Relaxed structures: Lu3Ca on amorphous HfSiO4

The learned potential PET-MAD made the oxide and the electrode by melting and quenching. DFT then relaxed the atoms toward forces of 0.1 eV/Å.

A periodic stack of oxide and electrode (Ca9Hf19Lu28O76Si19), relaxed in r2SCAN:
151
Lattice="10.5 0 0 0 10.5 0 0 0 25.7292" pbc="T T T"
O 7.269 7.303 0.12
O 6.55 2.286 0.158
Si 10.089 1.664 0.324
O 1.054 1.002 0.554
O 5.911 9.507 0.69
O 1.949 9.076 0.795
O 5.893 5.085 1.127
Hf 10.436 8.315 1.242
Si 7.066 8.49 1.178
O 3.925 6.859 1.262
Hf 5.759 0.886 1.414
O 0.58 6.426 1.365
O 8.501 9.273 1.383
O 3.393 4.205 1.54
O 3.814 0.97 1.637
O 9.097 1.654 1.613
Hf 7.216 3.713 1.724
O 8.925 4.729 1.653
Si 4.401 5.444 1.814
Si 10.019 5.687 2.338
Hf 2.037 0.123 2.417
O 5.62 2.656 2.595
O 0.169 9.804 2.647
O 9.224 7.138 2.68
O 6.744 7.877 2.686
Hf 3.533 2.71 2.817
O 6.895 0.458 3.033
Hf 8.885 0.193 3.145
O 3.195 9.314 3.424
O 4.58 5.403 3.453
O 0.086 5.189 3.743
Si 8.02 7.682 3.663
O 7.387 4.018 3.826
O 8.583 9.001 4.383
O 1.495 0.706 4.577
O 4.007 1.728 4.702
Ca 6.395 1.952 4.684
O 9.186 1.308 4.776
O 7.853 6.555 4.79
Si 3.165 8.48 4.801
Si 4.538 5.843 5.022
O 1.824 7.562 4.963
Si 7.399 5.033 5.086
O 4.434 7.47 5.089
Hf 1.365 5.555 5.204
Si 2.888 0.806 5.452
O 5.881 5.181 5.676
O 3.306 5.136 5.827
O 3.304 9.755 5.916
Hf 0.166 1.506 6.07
O 0.576 3.903 6.214
O 8.354 4.454 6.248
Ca 9.942 8.47 6.361
O 2.315 1.523 6.81
Si 9.691 4.09 7.089
O 9.531 2.511 7.573
Ca 3.478 3.492 7.669
Ca 2.753 10.086 8.332
Ca 7.721 1.2 8.421
O 9.841 4.99 8.429
Lu 1.124 6.321 8.973
Lu 8.4 6.272 9.684
Ca 10.133 3.186 10.012
Lu 10.195 9.156 10.067
Lu 4.616 6.704 10.277
Lu 6.742 9.06 10.639
Lu 6.252 3.897 10.667
Lu 4.425 1.142 11.301
Lu 2.848 4.157 11.339
Lu 2.716 8.856 11.899
Lu 7.618 1.207 12.16
Lu 1.05 1.189 12.343
Lu 0.348 6.3 12.279
Lu 7.112 6.542 12.844
Lu 8.902 3.774 13.338
Lu 9.313 9.112 13.256
Lu 5.087 3.448 13.642
Lu 5.73 9.47 13.703
Lu 3.865 6.469 13.771
Lu 1.626 3.854 14.495
Lu 3.178 0.72 14.599
Lu 1.507 8.369 14.999
Lu 10.476 1.017 15.429
Lu 7.171 1.755 15.512
Lu 9.764 6.077 15.618
Lu 6.221 5.482 15.98
Lu 8.057 9.02 16.238
O 8.074 6.721 16.872
Ca 4.576 8.96 16.985
Lu 2.55 5.949 17.115
Ca 4.136 2.499 17.661
Lu 0.969 9.408 17.954
O 6.809 8.479 18.185
Si 7.435 6.979 18.343
O 6.245 5.926 18.467
Ca 10.402 3.248 18.557
O 4.886 10.274 19.106
O 5.738 3.361 19.353
O 2.953 6.234 19.395
Hf 4.699 5.128 19.544
O 8.53 6.979 19.518
Hf 6.867 10.092 19.484
O 8.524 3.345 19.948
O 0.518 6.794 19.927
O 10.197 9.202 19.938
O 2.302 9.927 19.863
Si 3.74 0.155 20.194
O 3.458 1.75 20.212
Si 6.95 2.941 20.281
Si 9.748 7.672 20.306
O 7.21 1.309 20.428
O 1.249 4.353 20.352
Si 1.749 5.902 20.457
O 0.447 1.893 20.841
O 7.342 8.916 21.033
O 3.798 4.443 21.275
Hf 0.831 10.37 21.262
Hf 2.281 2.949 21.44
Hf 9.041 2.297 21.675
O 4.272 10.148 21.671
O 6.904 3.317 21.881
O 9.43 7.632 21.927
O 2.005 6.372 22.009
O 9.577 0.324 22.265
Si 7.882 8.153 22.351
O 2.259 0.954 22.619
O 1.074 9.101 22.747
O 9.709 3.6 22.878
O 7.164 6.839 22.882
Si 3.77 0.37 23.053
Hf 3.484 5.257 23.211
O 2.349 3.684 23.252
O 7.796 1.477 23.368
O 4.789 1.532 23.486
Si 8.684 0.167 23.627
O 7.966 9.239 23.586
Hf 0.778 7.167 23.655
Hf 6.281 2.786 23.857
O 5.194 4.459 23.997
O 4.731 6.984 24.121
Si 9.439 4.253 24.349
O 3.461 9.857 24.3
O 10.039 5.721 24.353
O 7.783 4.33 24.585
Hf 6.481 6.077 24.556
O 2.33 6.274 24.595
Hf 1.372 9.925 24.648
O 9.631 0.502 24.894
O 10.354 8.47 24.992
Hf 3.376 7.858 25.347
O 10.04 3.124 25.371

A periodic stack of oxide and electrode (Ca9Hf19Lu28O76Si19), relaxed in r2SCAN:
151
Lattice="10.5 0 0 0 10.5 0 0 0 25.1569" pbc="T T T"
O 3.932 5.184 0.219
O 2.01 7.36 0.159
O 2.639 10.208 0.244
O 5.2 0.54 0.315
O 8.906 0.698 0.326
O 1.458 4.237 0.316
O 3.551 2.522 0.665
Si 2.949 4.087 0.862
O 7.573 8.465 0.936
Hf 5.783 9.129 0.948
Hf 1.385 9.049 1.158
O 9.949 2.802 1.486
Si 9.725 1.217 1.631
Hf 8.717 7.023 1.597
Hf 5.077 1.833 1.883
O 9.609 5.162 1.923
O 0.591 0.402 1.971
O 6.081 3.479 1.957
O 7.124 6.005 2.337
O 4.752 8.17 2.315
O 6.415 0.255 2.502
O 3.022 4.211 2.487
O 10.124 8.135 2.691
O 8.826 1.19 3.009
Si 6.645 4.617 2.992
O 2.583 9.378 3.06
Hf 9.817 3.835 3.39
O 3.918 1.483 3.476
Si 7.594 0.307 3.636
Si 3.934 8.572 3.625
O 1.223 2.618 3.746
O 7.85 3.879 3.791
Si 2.11 4.033 3.792
Hf 1.758 0.587 3.9
O 0.93 5.125 3.918
O 5.474 4.853 4.117
O 8.222 9.361 4.05
Si 9.772 8.785 4.177
O 3.372 7.296 4.484
O 4.868 9.498 4.559
O 0.245 10.015 4.552
O 6.944 1.084 4.909
O 3.081 4.043 5.073
Hf 4.922 0.857 5.189
Si 4.628 4.389 5.393
O 9.767 7.66 5.363
O 9.734 4.044 5.463
O 2.759 0.308 5.599
O 5.213 3.033 6.088
Hf 10.446 5.756 6.091
Si 3.295 6.975 6.071
Ca 7.848 3.222 6.307
O 4.522 5.802 6.338
O 1.958 6.209 6.572
O 3.469 8.375 6.892
O 4.65 0.385 7.118
Si 3.106 10.088 7.168
Lu 8.804 8.2 7.425
Lu 5.837 5.805 8.213
Lu 4.723 2.194 8.38
Lu 1.89 4.674 8.514
Lu 1.29 0.64 9.045
Lu 8.042 0.621 9.066
Ca 2.43 7.958 9.113
Lu 9.066 5.718 9.262
Lu 6.593 8.252 10.174
Lu 10.086 2.823 10.371
Lu 6.829 3.421 10.489
Lu 9.819 8.722 10.714
Lu 2.768 2.93 10.925
Lu 4.195 0.147 11.224
Lu 4.374 5.752 11.231
Lu 0.816 5.581 11.874
Lu 7.601 0.366 12.156
Lu 7.692 6.093 12.368
Lu 0.941 0.523 12.526
Lu 2.405 8.228 12.72
Lu 5.237 2.933 13.281
Ca 9.04 3.186 13.484
Lu 5.682 8.471 13.571
Lu 1.95 3.193 13.976
Lu 9.507 8.568 14.021
Lu 3.572 0.355 14.531
Lu 3.688 5.834 14.552
Lu 7.045 0.65 15.394
Lu 0.083 1.002 15.788
Ca 7.13 4.935 16.065
Ca 0.437 5.515 16.113
Lu 1.719 8.679 16.05
Ca 3.884 3.078 16.903
Ca 8.787 8.522 17.462
Ca 4.467 7.114 17.954
O 0.649 8.982 17.987
O 0.461 0.987 18.101
O 10.302 6.145 18.428
O 7.999 4.806 18.623
O 10.348 3.529 18.82
Ca 5.981 0.351 19.037
O 2.378 2.577 19.014
Si 0.77 2.263 19.124
O 5.011 2.59 19.064
Si 9.515 4.919 19.168
Hf 1.396 7.34 19.15
Si 0.366 10.149 19.195
Hf 6.226 4.27 19.45
O 9.3 9.75 19.543
O 3.288 8.13 19.759
Si 3.688 2.156 19.928
O 5.065 5.73 19.953
O 3.795 0.577 20.188
O 1.301 9.396 20.319
O 0.453 1.251 20.392
O 9.544 5.126 20.78
O 1.468 6.007 20.838
Hf 3.538 6.462 21.017
O 7.382 7.836 21.028
O 6.979 0.257 21.108
O 3.709 3.146 21.186
O 6.932 3.865 21.259
Hf 8.685 9.315 21.389
Hf 3.117 9.45 21.399
O 0.924 3.477 21.492
Si 0.437 5.007 21.627
O 4.816 8.165 21.736
Si 6.317 7.809 22.245
O 9.948 8.091 22.174
Hf 0.786 1.707 22.405
Si 6.412 0.226 22.621
O 2.159 0.268 22.705
O 9.541 0.341 22.699
Si 3.621 3.585 22.742
O 3.372 5.175 22.734
O 2.417 7.784 22.69
O 4.807 0.305 22.776
O 6.253 6.372 23.014
Hf 6.668 4.399 23.111
O 6.922 9.179 23.079
O 0.285 5.396 23.19
O 2.501 2.617 23.423
O 7.285 1.298 23.533
O 5.034 3.257 23.462
Hf 0.43 7.507 23.741
Si 8.874 1.201 23.939
O 9.992 2.428 23.866
Hf 3.599 6.793 24.219
Hf 3.543 0.971 24.278
O 8.111 4.159 24.341
O 4.878 8.164 24.665
O 0.044 9.035 24.933
O 9.585 6.517 25.026
Hf 9.986 4.427 25.122

A periodic stack of oxide and electrode (Ca9Hf19Lu28O76Si19), relaxed in r2SCAN:
151
Lattice="10.5 0 0 0 10.5 0 0 0 25.6281" pbc="T T T"
O 3.389 5.86 0.07
O 5.256 9.888 0.242
Hf 0.865 2.668 0.493
Hf 9.914 6.208 0.698
O 1.004 7.447 0.864
O 9.399 2.294 0.952
Si 1.889 8.764 1.02
O 7.749 9.847 0.953
O 5.74 7.436 1.405
O 3.431 8.31 1.524
Si 4.969 8.887 1.458
Hf 4.264 6.146 1.72
O 8.646 7.301 1.663
O 7.133 3.005 1.917
O 1.984 2.884 2.092
O 1.343 9.681 2.25
O 4.566 4.044 2.254
O 10.317 5.119 2.426
O 4.237 1.469 2.562
Hf 7.786 8.737 2.66
Si 3.415 2.82 2.766
Si 6.101 3.745 2.917
O 5.549 9.427 2.868
Hf 8.689 1.933 3.079
O 6.617 5.239 3.285
O 10.444 1.071 3.375
O 3.286 6.354 3.413
O 7.492 0.43 3.479
Si 0.388 10.039 3.499
O 9.565 9.098 3.612
Hf 5.472 0.68 3.954
Si 10.454 5.388 3.987
O 5.823 2.786 4.168
O 3.165 3.187 4.333
O 7.281 7.549 4.345
O 0.877 6.709 4.448
Si 7.394 5.955 4.58
O 8.368 2.931 4.693
O 0.693 4.149 4.746
O 9.038 5.763 4.7
Si 2.49 6.655 4.767
O 3.734 0.026 4.91
O 1.142 9.735 4.94
Si 2.151 3.884 5.389
O 2.958 7.997 5.54
Si 2.624 9.602 5.646
O 2.786 5.375 5.774
Ca 9.578 8.206 5.772
O 6.819 5.205 5.909
O 5.975 0.989 5.985
Hf 6.938 2.941 6.189
O 2.172 2.858 6.625
Hf 3.961 1.585 6.652
O 5.026 3.292 7.055
O 2.682 10.248 7.122
Ca 5.027 5.712 7.438
Lu 6.624 10.363 7.778
Ca 8.755 5.284 7.97
Lu 1.552 2.861 8.701
Lu 8.451 2.159 9.238
Lu 3.433 10.326 9.22
Lu 5.192 2.832 9.317
Lu 1.04 7.046 9.407
Lu 8.305 8.201 9.807
Lu 10.334 0.046 10.873
Lu 5.146 7.771 10.934
Lu 10.442 4.102 11.004
Lu 6.438 0.318 11.136
Lu 7.262 5.125 11.337
Lu 3.102 5.179 11.299
Lu 2.479 1.88 11.887
Lu 2.242 8.735 12.026
Lu 10.056 6.977 12.453
Lu 8.637 2.172 12.844
Lu 5.417 3.027 13.002
Ca 7.54 8.859 13.766
Lu 4.228 10.334 14.021
Lu 1.152 4.296 14.078
Lu 0.708 0.441 14.332
Lu 4.612 6.073 14.323
Lu 8.052 4.832 14.641
Lu 1.756 7.765 15.001
Lu 6.817 1.749 15.683
Lu 3.568 2.696 15.694
Ca 9.046 7.528 16.926
Ca 5.125 8.593 17.021
Lu 2.402 5.538 17.24
Lu 5.909 4.85 17.468
Ca 10.202 3.458 17.595
Ca 1.576 9.931 17.685
O 10.495 8.689 18.826
O 0.976 5.022 18.909
Si 0.546 6.894 18.919
O 9.391 6.485 19.04
O 5.542 9.871 19.389
Ca 6.773 2.365 19.529
O 8.186 9.845 19.471
O 2.808 0.405 19.565
O 6.151 4.742 19.615
O 0.216 0.478 19.829
Si 9.762 9.623 19.948
O 1.478 2.77 20.129
O 3.537 8.457 20.196
Si 6.874 9.163 20.187
Si 4.055 9.966 20.188
O 6.893 7.543 20.275
Si 1.584 1.207 20.378
Hf 8.104 5.703 20.408
O 1.115 6.944 20.545
O 8.501 3.558 20.588
O 3.253 5.24 20.808
Hf 1.331 4.716 20.911
O 9.709 8.995 21.401
O 7.648 1.344 21.517
O 5.474 2.604 21.52
Hf 5.094 4.588 21.459
O 4.277 0.135 21.62
O 9.888 5.422 21.714
O 6.649 9.547 21.743
Hf 3.131 7.375 21.847
Si 8.558 2.609 21.908
O 1.804 0.989 22.032
O 10.014 1.986 22.149
O 6.949 5.263 22.09
O 4.848 6.462 22.373
Hf 10.472 7.415 22.362
Hf 5.959 0.889 22.532
O 1.633 8.734 22.591
Hf 6.59 7.503 22.679
O 1.474 3.571 22.77
Si 0.896 2.079 22.922
O 1.789 6.133 22.856
O 4.078 8.621 23.233
O 8.133 3.243 23.377
O 4.119 4.031 23.387
Hf 8.479 5.47 23.532
Hf 2.852 10.041 23.525
O 4.297 1.293 23.862
O 6.906 8.754 24.219
Hf 2.39 4.877 24.302
O 9.911 6.748 24.251
O 0.874 1.545 24.425
O 7.041 0.886 24.47
Si 4.321 2.804 24.487
O 5.708 3.12 25.245
O 2.926 3.032 25.296
O 2.149 9.662 25.346
Si 6.827 9.943 25.266
Hf 7.686 2.901 25.441
O 0.725 4.494 25.453
O 8.371 4.805 25.497

A periodic stack of oxide and electrode (Ca9Hf19Lu28O76Si19), relaxed in r2SCAN:
151
Lattice="10.5 0 0 0 10.5 0 0 0 25.6953" pbc="T T T"
Hf 4.741 2.051 0.111
O 9.141 1.904 0.225
O 10.048 6.704 0.391
O 3.792 10.405 0.376
Si 0.23 2.098 0.474
O 0.946 0.642 0.598
O 7.5 7.474 0.605
O 6.538 2.39 0.778
O 8.47 4.299 0.977
Si 8.06 2.76 1.084
O 2.044 4.992 1.244
O 9.851 9.179 1.222
Hf 1.221 6.746 1.424
O 3.663 2.323 1.711
O 1.893 8.99 1.702
O 4.424 6.02 1.758
Hf 8.563 6.069 1.844
Si 3.426 9.708 1.801
Si 0.557 10.06 1.75
O 0.504 2.783 1.937
O 4.546 8.627 2.143
Hf 2.482 3.567 2.515
O 8.351 2.103 2.618
O 6.783 10.36 2.75
O 10.342 6.215 2.916
O 3.292 0.211 3.067
O 0.345 0.224 3.196
O 7.861 7.628 3.247
O 7.548 5.039 3.331
Si 3.943 6.097 3.3
Si 7.312 1.161 3.499
O 2.363 6.709 3.486
Hf 5.99 8.641 3.481
O 3.725 4.577 3.825
Hf 10.25 2.147 3.917
O 1.462 3.171 4.193
O 4.999 6.899 4.243
O 6.263 2.057 4.28
Si 3.689 0.054 4.633
O 8.463 0.662 4.634
Si 8.606 7.691 4.685
O 10.134 8.224 4.737
O 9.18 3.587 4.849
Si 8.012 4.7 4.815
O 5.069 9.752 4.83
Hf 0.842 6.332 4.897
O 8.768 6.174 5.325
O 3.76 1.469 5.448
O 7.541 8.784 5.378
O 2.556 9.682 5.38
O 0.611 1.389 5.626
Hf 0.603 9.908 5.694
O 6.822 4.354 5.94
Si 7.983 10.303 5.977
Hf 5.604 2.478 6.145
Hf 2.21 2.917 6.13
O 1.307 4.888 6.195
Ca 4.71 5.822 6.309
O 6.864 0.663 6.737
O 4.039 3.664 6.678
O 9.315 9.965 6.798
Ca 3.392 9.718 7.635
Lu 7.388 4.545 8.295
Lu 0.595 4.892 8.32
Ca 9.994 8.528 8.422
Lu 7.019 1.13 8.96
Lu 0.871 1.496 9.233
Ca 4.019 3.156 9.157
Lu 6.437 7.743 9.319
Lu 3.3 6.798 9.67
Lu 8.969 6.394 10.793
Lu 4.528 9.931 10.932
Lu 8.999 3.185 10.973
Lu 1.415 9.038 11.034
Lu 5.841 5.138 11.266
Lu 1.433 4.819 11.736
Lu 8.999 10.333 11.67
Lu 2.678 1.761 12.287
Lu 6.447 1.866 12.56
Lu 6.703 8.094 12.694
Lu 3.392 7.292 12.94
Lu 10.112 7.406 13.599
Lu 7.751 5.005 13.802
Lu 4.346 4.178 14.047
Lu 1.082 10.136 13.991
Lu 10.112 2.506 14.106
Lu 4.574 10.243 14.365
Lu 8.287 9.947 14.912
Lu 1.503 5.212 15.173
Lu 5.258 7.044 15.505
Lu 2.633 1.98 15.734
Ca 6.558 2.583 16.431
Ca 1.711 8.398 16.744
Ca 8.837 6.412 16.762
Lu 3.86 4.526 17.595
Ca 0.37 2.799 18.229
O 5.674 3.643 18.311
O 0.259 8.777 18.611
O 6.554 1.275 18.872
O 8.179 9.701 18.922
O 10.215 0.952 19.182
Ca 3.654 0.128 19.33
Si 9.74 9.985 19.295
Si 6.024 2.708 19.574
Si 7.026 10.49 19.764
O 5.688 9.497 19.967
O 1.046 3.941 20.062
Si 0.76 8.247 20.123
O 4.741 2.239 20.433
O 7.247 3.307 20.457
O 0.208 6.834 20.649
O 2.138 8.891 20.583
Hf 2.836 2.997 20.709
O 10.009 9.216 20.812
O 3.696 4.849 20.94
O 2.478 1.031 21.042
O 7.506 0.414 21.234
O 4.841 7.232 21.24
O 7.398 8.012 21.2
Si 5.867 8.469 21.282
Hf 0.407 4.887 21.657
O 8.947 5.566 21.911
Si 4.601 5.749 21.906
Hf 9.079 7.562 22.097
Hf 7.639 3.988 22.235
O 6.003 5.098 22.32
Hf 1.822 10.206 22.328
O 1.754 3.399 22.508
O 5.587 9.416 22.588
O 9.803 3.382 22.67
O 1.139 6.139 23.034
O 0.556 0.992 23.136
Hf 7.005 0.585 23.191
Si 0.589 2.581 23.33
O 3.738 6.025 23.325
O 2.639 8.454 23.277
O 7.291 2.49 23.406
O 10.166 8.464 23.515
Si 2.358 6.911 23.678
O 7.793 7.322 23.844
O 5.255 0.841 24.203
Hf 4.241 9.614 24.17
O 8.019 10.06 24.473
O 0.819 2.914 24.914
O 5.178 7.786 24.853
Si 6.624 7.03 24.964
O 4.094 3.704 25.074
O 6.176 5.503 25.157
Hf 9.077 8.533 25.168
O 2.453 6.889 25.31
Hf 4.216 5.591 25.524

A periodic stack of oxide and electrode (Ca9Hf19Lu28O76Si19), relaxed in r2SCAN:
151
Lattice="10.5 0 0 0 10.5 0 0 0 26.0054" pbc="T T T"
O 9.787 7.291 0.01
O 1.316 9.608 0.055
O 4.082 8.232 0.181
O 9.901 2.829 0.305
O 6.595 4.592 0.291
Si 5.337 3.703 0.739
O 4.074 4.758 1.183
O 8.959 0.158 1.423
O 7.389 7.078 1.527
O 5.732 9.802 1.516
Hf 0.545 6.616 1.624
O 2.662 6.725 1.691
Si 4.439 8.892 1.683
Si 1.536 9.823 1.667
Hf 7.63 9.122 1.825
Hf 9.738 1.902 1.984
O 5.581 2.695 1.954
O 1.04 0.769 2.236
O 0.486 8.648 2.169
O 3.038 9.553 2.195
O 9.5 5.464 2.265
Si 3.048 5.301 2.378
O 1.585 4.636 2.466
O 8.057 2.425 2.832
O 4.84 7.749 2.783
Si 6.606 3.011 3.198
O 6.655 4.633 3.205
Hf 7.783 6.188 3.412
O 8.497 8.306 3.532
O 0.128 2.7 3.77
O 0.708 6.75 3.81
O 3.363 1.529 3.907
O 3.686 5.423 3.89
Hf 0.151 4.739 4.083
Hf 1.477 1.305 4.381
Hf 10.23 8.368 4.51
O 6.031 2.437 4.579
Hf 4.831 7.362 4.688
O 0.563 10.101 4.706
O 8.984 5.423 4.884
O 6.614 6.751 5.033
O 4.821 9.138 5.441
Hf 4.296 2.156 5.485
O 1.553 4.723 5.512
Si 3.092 5.167 5.492
O 2.161 2.025 6.123
O 4.038 4.044 6.117
O 3.412 6.655 6.052
O 9.546 8.042 6.342
O 2.575 9.653 6.721
Ca 8.101 6.233 6.834
Si 4.218 9.746 6.798
O 4.69 0.8 6.92
Si 1.56 10.437 7.931
Lu 1.717 2.917 7.995
Ca 2.47 7.569 8.132
Lu 9.46 9.242 8.094
O 4.609 8.972 8.164
Ca 8.639 2.594 8.875
Ca 4.609 0.856 9.253
Lu 5.766 8.092 9.752
Lu 4.433 4.867 9.896
Lu 0.826 0.453 10.356
Lu 0.86 5.144 10.641
Lu 7.731 5.592 10.725
Lu 7.865 10.336 10.874
Lu 9.983 8.058 11.473
Lu 2.832 2.786 11.739
Lu 2.868 7.551 11.932
Lu 6.372 2.545 12.015
Lu 9.893 2.762 12.315
Lu 4.915 10.212 12.581
Lu 5.187 5.267 13.144
Lu 7.114 7.949 13.334
Lu 1.78 0.219 13.509
Lu 9.275 5.515 13.593
Lu 8.768 0.352 13.866
Lu 2.013 5.091 14.065
Lu 4.075 2.362 14.748
Lu 0.206 8.155 14.683
Lu 3.769 8.171 14.996
Lu 7.407 3.214 15.089
Lu 0.239 2.573 15.526
Lu 6.077 10.387 15.666
Lu 7.768 7.139 16.593
Ca 4.671 5.358 16.749
Lu 8.956 0.035 17.135
Ca 2.244 0.148 17.148
Ca 0.929 5.951 17.688
O 9.402 7.318 17.953
Ca 6.03 2.342 18.548
Ca 5.25 8.782 18.618
O 5.076 4.444 18.791
O 10.132 9.673 18.832
Si 9.734 8.162 19.29
O 1.945 0.623 19.407
O 7.541 3.859 19.73
Hf 3.37 4.387 19.84
O 3.834 2.424 19.86
Hf 6.387 5.508 19.867
Hf 0.036 0.867 19.993
O 1.48 5.045 19.984
O 0.491 7.363 19.962
O 9.939 2.7 20.305
O 8.636 8.347 20.444
Si 3.007 1.191 20.496
O 9.478 5.298 20.611
Si 8.862 3.797 20.683
O 6.087 9.067 20.692
Si 0.448 5.961 20.823
O 3.992 0.036 20.981
O 4.561 5.515 21.145
Si 7.294 8.161 21.291
O 6.965 6.613 21.429
O 1.99 1.779 21.645
O 10.164 10.438 21.7
O 6.613 1.465 21.982
O 8.29 3.519 22.195
O 3.001 4.021 22.21
Hf 5.509 10.368 22.232
O 0.729 6.196 22.372
Si 4.414 4.801 22.642
Si 6.951 2.801 22.835
Si 1.951 2.902 22.839
O 5.666 3.788 22.756
O 7.374 8.932 22.767
O 0.446 3.332 23.073
Si 0.118 10.15 23.223
O 1.738 10.157 23.371
O 4.377 0.898 23.61
O 10.133 8.643 23.812
O 5.15 8.992 23.849
O 4.177 5.587 24.01
Hf 0.338 6.685 24.239
Si 6.702 8.538 24.247
O 9.898 0.699 24.286
O 7.534 2.535 24.306
O 2.532 2.558 24.297
Hf 9.488 2.956 24.415
O 2.265 7.63 24.37
O 9.329 5.108 24.632
O 6.881 6.977 24.593
Hf 3.083 9.561 24.669
Si 3.83 1.771 24.873
O 7.518 9.392 25.332
O 4.796 2.896 25.468
Hf 3.268 6.433 25.586
O 1.371 5.747 25.766
Hf 9.589 9.435 25.807
O 3.408 0.615 25.893
Hf 7.93 5.977 25.901

A periodic stack of oxide and electrode (Ca9Hf19Lu28O76Si19), relaxed in r2SCAN:
151
Lattice="10.5 0 0 0 10.5 0 0 0 24.8467" pbc="T T T"
O 3.154 5.822 0.084
Si 6.368 7.025 0.127
Si 6.699 4.009 0.169
O 7.133 5.578 0.201
Si 2.673 10.062 0.217
O 10.255 8.241 0.39
O 7.328 8.221 0.629
Si 10.234 9.804 0.555
O 10.298 5.635 0.712
Si 3.479 7.187 0.902
O 6.484 0.368 0.976
O 3.83 0.188 1.105
O 5.083 7.122 1.126
O 1.259 10.344 1.068
O 3.387 3.437 1.281
O 6.967 3.344 1.611
O 9.401 10.26 1.894
Si 5.157 0.36 2.002
O 10.065 2.907 2.182
O 2.71 7.277 2.29
Hf 7.521 9.292 2.27
Hf 10.386 4.958 2.508
Si 2.929 3.462 2.806
Hf 0.552 0.966 2.93
O 5.502 9.484 2.885
O 4.967 1.554 3.023
O 1.845 4.672 2.964
Hf 8.215 2.86 3.052
O 2.248 2.031 3.184
O 7.551 0.706 3.443
O 7.598 7.712 3.432
O 8.722 4.666 3.546
O 4.005 3.774 3.966
O 1.02 10.03 4.048
Hf 2.607 6.442 4.116
O 0.462 6.33 4.302
O 4.643 6.702 4.333
O 9.858 1.671 4.447
Si 7.065 1.062 4.94
Hf 4.028 1.693 4.869
Hf 4.724 8.742 4.858
O 7.244 2.704 5.005
Si 7.512 7.306 5.003
O 2.716 8.153 5.223
O 5.663 0.473 5.471
O 6.981 5.831 5.553
O 9.004 7.548 5.556
Hf 4.934 5.007 5.659
O 6.599 8.468 5.695
Si 10.26 6.572 5.759
Hf 2.043 10.054 5.767
O 2.305 1.548 5.905
O 2.808 5.383 5.866
O 8.136 0.396 5.991
Si 9.619 1.152 5.976
O 4.473 3.046 6.378
O 9.829 5.18 6.496
O 0.105 0.057 6.592
Hf 8.062 4.125 6.677
O 9.462 2.466 6.907
O 0.615 7.279 6.959
Ca 2.135 3.496 7.068
Lu 2.849 7.114 7.392
Lu 6.639 9.86 7.536
Lu 6.115 6.423 8.123
Lu 5.35 2.909 8.318
Lu 0.06 9.141 8.251
Lu 10.193 5.803 8.739
Lu 9.188 2.026 9.037
Lu 4.589 8.579 9.805
Lu 2.567 0.663 9.975
Lu 7.551 4.449 10.144
Lu 3.655 5.305 10.09
Lu 7.998 8.002 10.325
Lu 6.458 0.536 10.679
Lu 1.524 7.693 11.037
Ca 0.857 3.729 11.27
Lu 10.026 10.373 11.354
Ca 4.473 2.742 12.404
Ca 5.802 6.467 12.47
Lu 9.402 6.244 12.856
Lu 3.886 9.479 12.869
Ca 8.327 2.438 13.167
Lu 7.763 9.327 13.588
Lu 1.547 1.347 13.704
Lu 0.535 8.707 13.971
Lu 2.476 6.007 14.058
Ca 5.606 4.159 15.6
Lu 10.269 4.296 15.648
Lu 5.738 7.54 15.789
Lu 2.799 9.332 15.843
Ca 5.826 0.537 15.985
Lu 9.873 0.543 16.07
Lu 9.191 7.393 16.329
Lu 2.215 2.465 16.749
O 8.997 5.189 17.451
Si 7.173 5.692 17.579
Ca 2.919 5.873 17.745
O 9.965 0.744 18.201
O 9.275 8.075 18.375
O 2.331 1.979 18.816
Hf 10.121 4.31 18.902
Lu 7.125 8.342 18.925
Ca 1.431 10.3 18.996
O 3.816 4.227 19.349
O 7.14 6.225 19.266
O 7.684 0.528 19.522
Si 9.237 1.105 19.576
O 6.132 2.746 19.73
Si 9.954 7.564 19.748
Si 2.786 3.093 19.894
Hf 5.832 4.755 19.942
O 0.995 8.083 19.95
O 9.207 2.727 19.956
O 10.04 5.975 19.95
Si 6.55 1.368 20.403
O 1.403 3.95 20.352
O 5.319 0.351 20.604
O 10.079 0.337 20.725
O 8.904 8.332 20.766
O 4.78 6.091 21.168
O 2.11 10.165 21.215
O 3.249 2.315 21.268
O 6.519 8.077 21.252
O 7.213 4.551 21.42
Hf 1.972 8.035 21.707
O 7.36 1.659 21.838
Hf 3.848 0.505 21.912
Si 5.196 7.404 21.981
O 3.971 8.502 21.983
Si 7.942 8.321 22.093
Hf 8.519 3.423 22.153
Hf 1.189 4.111 22.379
Hf 0.508 0.365 22.492
O 0.127 2.372 22.463
O 1.421 6.268 22.582
O 0.518 8.718 22.784
O 9.854 4.784 22.899
O 7.683 9.692 22.885
O 8.505 7.185 23.062
O 5.163 0.748 23.389
O 5.708 7.199 23.5
O 2.401 0.297 23.641
O 2.627 3.699 23.629
Hf 6.996 0.8 23.784
Hf 10.256 6.749 23.866
O 7.552 2.995 23.993
O 9.814 0.265 24.169
O 5.174 4.027 24.444
Si 3.599 4.266 24.765
O 2.962 8.471 24.834
